Relaxed structures from a DFT study of these cases:
- Ta in place of one Cu atom in the top plane of the Cu(111) surface
- Ta in place of one Cu atom 2.1 Å below the Cu(111) surface
- Ta in place of one Cu atom 4.1 Å below the Cu(111) surface

They can include metastable forms, forms that only their symmetry keeps from distorting, and reference structures, such as a clean host or a free molecule. Many lattices were held, and may come from another functional. Learned potentials proposed many of the starting structures, and made any amorphous part.

A slab (53 Cu and 1 Ta atoms), relaxed in rev-vdW-DF2 with the first 18 atoms held:
54
Lattice="7.6515 0 0 -3.8258 6.6264 0 0 0 23.9" pbc="T T F"
Cu 0 0 5.5
Cu 2.55 0 5.5
Cu 5.101 0 5.5
Cu -1.275 2.209 5.5
Cu 1.275 2.209 5.5
Cu 3.826 2.209 5.5
Cu -2.55 4.418 5.5
Cu 0 4.418 5.5
Cu 2.55 4.418 5.5
Cu 0 1.472 7.583
Cu 2.551 1.472 7.583
Cu 5.101 1.472 7.583
Cu -1.275 3.681 7.583
Cu 1.275 3.681 7.583
Cu 3.826 3.681 7.583
Cu -2.551 5.89 7.583
Cu 0 5.89 7.583
Cu 2.55 5.89 7.583
Cu 1.274 0.735 9.647
Cu 3.824 0.738 9.667
Cu 6.374 0.738 9.668
Cu -0.003 2.943 9.667
Cu 2.551 2.943 9.667
Cu 5.1 2.944 9.67
Cu -1.278 5.152 9.667
Cu 1.273 5.153 9.668
Cu 3.826 5.151 9.668
Cu 0.003 0.001 11.733
Cu 2.541 0.002 11.732
Cu 5.097 0.002 11.744
Cu 1.272 2.199 11.732
Cu -0.007 4.413 11.744
Cu 2.55 4.413 11.744
Cu 3.827 2.209 11.76
Cu 6.369 2.21 11.76
Cu 5.098 4.41 11.76
Cu -0.002 1.467 13.833
Cu 2.542 1.467 13.832
Cu 1.269 3.668 13.821
Cu -2.556 5.89 13.833
Cu -0.014 5.891 13.821
Cu 2.551 5.89 13.821
Cu 5.095 1.472 13.857
Cu -1.283 3.676 13.858
Cu 3.822 3.676 13.857
Cu 1.269 0.732 15.926
Cu 3.804 0.755 15.947
Cu 6.382 0.755 15.946
Cu -0.023 2.915 15.948
Cu 2.556 2.916 15.947
Cu -1.312 5.148 15.948
Cu 3.845 5.149 15.946
Cu 5.093 2.94 15.955
Ta 1.267 5.148 15.968

A slab (53 Cu and 1 Ta atoms), relaxed in rev-vdW-DF2 with the first 18 atoms held:
54
Lattice="7.6515 0 0 -3.8258 6.6264 0 0 0 23.9" pbc="T T F"
Cu 0 0 5.5
Cu 2.55 0 5.5
Cu 5.101 0 5.5
Cu -1.275 2.209 5.5
Cu 1.275 2.209 5.5
Cu 3.826 2.209 5.5
Cu -2.55 4.418 5.5
Cu 0 4.418 5.5
Cu 2.55 4.418 5.5
Cu 0 1.472 7.583
Cu 2.551 1.472 7.583
Cu 5.101 1.472 7.583
Cu -1.275 3.681 7.583
Cu 1.275 3.681 7.583
Cu 3.826 3.681 7.583
Cu -2.551 5.89 7.583
Cu 0 5.89 7.583
Cu 2.55 5.89 7.583
Cu 1.271 0.738 9.658
Cu 3.825 0.736 9.671
Cu 6.379 0.738 9.658
Cu -0.001 2.94 9.658
Cu 2.554 2.947 9.675
Cu 5.097 2.947 9.675
Cu 3.825 5.149 9.675
Cu -1.276 5.153 9.671
Cu 1.274 5.153 9.671
Cu 2.539 0.005 11.746
Cu 5.11 0.005 11.747
Cu 7.65 0.001 11.747
Cu 1.273 2.208 11.747
Cu 6.376 2.208 11.747
Cu -0.002 4.404 11.747
Cu 3.824 2.209 11.769
Cu 2.55 4.416 11.769
Cu 5.099 4.416 11.769
Cu -0.002 1.473 13.84
Cu 2.537 1.502 13.861
Cu 5.11 1.502 13.861
Cu -1.3 3.654 13.861
Cu 1.296 3.654 13.861
Cu 3.824 3.679 13.862
Cu -2.586 5.884 13.861
Cu 2.582 5.884 13.861
Ta -0.002 5.888 13.965
Cu 1.27 0.739 15.912
Cu 6.378 0.739 15.912
Cu -0.002 2.943 15.912
Cu 2.561 2.952 15.956
Cu 5.086 2.952 15.956
Cu 3.823 5.139 15.955
Cu 3.823 0.765 16.063
Cu -1.304 5.139 16.063
Cu 1.299 5.139 16.064

A slab (53 Cu and 1 Ta atoms), relaxed in rev-vdW-DF2 with the first 18 atoms held:
54
Lattice="7.6515 0 0 -3.8258 6.6264 0 0 0 23.9" pbc="T T F"
Cu 0 0 5.5
Cu 2.55 0 5.5
Cu 5.101 0 5.5
Cu -1.275 2.209 5.5
Cu 1.275 2.209 5.5
Cu 3.826 2.209 5.5
Cu -2.55 4.418 5.5
Cu 0 4.418 5.5
Cu 2.55 4.418 5.5
Cu 0 1.472 7.583
Cu 2.551 1.472 7.583
Cu 5.101 1.472 7.583
Cu -1.275 3.681 7.583
Cu 1.275 3.681 7.583
Cu 3.826 3.681 7.583
Cu -2.551 5.89 7.583
Cu 0 5.89 7.583
Cu 2.55 5.89 7.583
Cu 1.279 0.739 9.674
Cu 3.825 0.735 9.688
Cu 6.372 0.738 9.674
Cu 0 2.928 9.664
Cu 2.549 2.945 9.688
Cu 5.101 2.945 9.688
Cu 3.825 5.15 9.674
Cu -1.29 5.162 9.664
Cu 1.29 5.162 9.664
Cu -0.001 0 11.772
Cu 2.538 0.029 11.792
Cu 5.112 0.029 11.792
Cu 1.294 2.184 11.792
Cu 3.825 2.208 11.786
Cu 6.356 2.183 11.792
Ta -0.001 4.417 11.84
Cu 2.581 4.413 11.792
Cu 5.069 4.413 11.792
Cu -0.001 1.478 13.884
Cu 2.556 1.477 13.912
Cu 5.093 1.477 13.911
Cu 3.825 3.674 13.912
Cu -2.547 5.888 13.884
Cu 2.545 5.888 13.884
Cu -1.303 3.666 13.968
Cu 1.3 3.666 13.969
Cu -0.001 5.92 13.968
Cu 1.272 0.735 15.955
Cu 3.824 0.738 16.007
Cu 6.377 0.736 15.955
Cu -0.001 2.938 16.011
Cu 2.551 2.944 16.008
Cu 5.098 2.944 16.008
Cu -1.283 5.158 16.01
Cu 1.28 5.158 16.01
Cu 3.825 5.156 15.955
